Relaxed surfaces of CaCo2As2 (I4/mmm)

Miller indices refer to the conventional cell with roughly a = 4.0 Å, c = 10.1 Å. A slab's termination, or an adsorbate's site, needn't be the most stable one. Unless it was free, the lattice is the bulk crystal's, which may come from another functional.

A (001) slab (12 As, 6 Ca and 12 Co atoms, net moment 10 μB), relaxed in r2SCAN:
30
Lattice="5.6695 0 0 0 5.6695 0 0 0 30.1364" pbc="T T F"
Ca 0 0 7.847
As 2.835 0 8.777
As 0 2.835 8.783
Co 1.424 1.423 10.003
Co 4.245 1.423 10.003
Co 1.424 4.247 10.003
Co 4.245 4.247 10.003
As 0 0 11.135
As 2.835 2.835 11.141
Ca 2.835 0 12.537
Ca 0 2.835 12.537
As 0 0 13.924
As 2.835 2.835 13.921
Co 1.417 1.417 15.068
Co 4.252 1.417 15.068
Co 1.417 4.252 15.068
Co 4.252 4.252 15.068
As 2.835 0 16.215
As 0 2.835 16.212
Ca 0 0 17.599
Ca 2.835 2.835 17.6
As 2.835 0 18.995
As 0 2.835 19.002
Co 1.424 1.412 20.133
Co 4.245 1.412 20.133
Co 1.424 4.258 20.133
Co 4.245 4.258 20.133
As 0 0 21.354
As 2.835 2.835 21.359
Ca 0 2.835 22.289

A (001) slab (6 As, 3 Ca and 6 Co atoms, net moment 5.6 μB), relaxed in r2SCAN with the first 5 atoms held:
15
Lattice="4.009 0 0 0 4.009 0 0 0 28.7631" pbc="T T F"
As 2.004 2.004 12.549
Co 2.004 0 13.695
Co 0 2.004 13.695
As 0 0 14.841
Ca 2.004 2.004 16.214
As 0 0 7.503
Co 2.004 0 8.638
Co 0 2.004 8.638
As 2.004 2.004 9.753
Ca 0 0 11.16
As 0 0 17.607
Co 2.004 0 18.761
Co 0 2.004 18.761
As 2.004 2.004 20.138
Ca 0 0 20.965

A (103) slab (8 As, 4 Ca and 8 Co atoms, net moment 4.7 μB), relaxed in r2SCAN:
20
Lattice="4.009 0 0 -2.0045 7.8454 0 0 0 24.0318" pbc="T T F"
As 0 6.726 7.662
Co 2.004 1.163 7.936
As 0 2.253 8.144
Ca 2.004 4.546 8.192
Co 2.004 7.638 8.622
Co 0 6.337 9.946
As 0 4.027 10.471
Ca 2.004 1.658 10.788
As 2.004 7.057 10.855
Co 2.005 4.808 11.336
Co 0 3.364 12.695
As 0 1.115 13.177
Ca 0 6.514 13.244
As 2.004 4.145 13.561
Co 2.005 1.836 14.086
Co 0 0.534 15.41
Ca 0 3.626 15.84
As 2.005 5.919 15.888
Co 0 7.009 16.096
As 2.005 1.446 16.37

A (102) slab (14 As, 7 Ca and 14 Co atoms, net moment 5.7 μB), relaxed in r2SCAN:
35
Lattice="4.009 0 0 0 12.8781 0 0 0 25.8587" pbc="T T F"
As 0 4.764 7.408
Ca 2.004 2.575 8.3
Co 2.004 5.468 8.282
Co 2.004 12.081 8.731
As 0 0.331 8.762
As 2.004 9.785 8.863
Co 0 10.854 9.641
Ca 0 7.742 9.685
Co 0 4.606 9.777
As 2.004 5.484 10.558
As 0 2.426 10.686
Co 2.004 9.845 11.18
Co 2.004 3.35 11.398
Ca 2.004 0.188 11.453
As 0 10.718 11.952
As 2.004 7.719 12.165
Ca 0 5.39 12.929
Co 0 8.612 12.867
Co 0 2.168 12.992
As 2.004 3.061 13.693
As 0 0.062 13.907
Ca 2.004 10.592 14.406
Co 2.004 7.431 14.46
Co 2.004 0.935 14.679
As 0 8.355 15.173
As 2.004 5.297 15.3
Co 0 6.174 16.082
Ca 0 3.039 16.173
Co 0 12.804 16.217
As 2.004 0.995 16.996
As 0 10.449 17.097
Co 2.004 11.577 17.128
Co 2.004 5.312 17.577
Ca 2.004 8.205 17.558
As 0 6.016 18.451
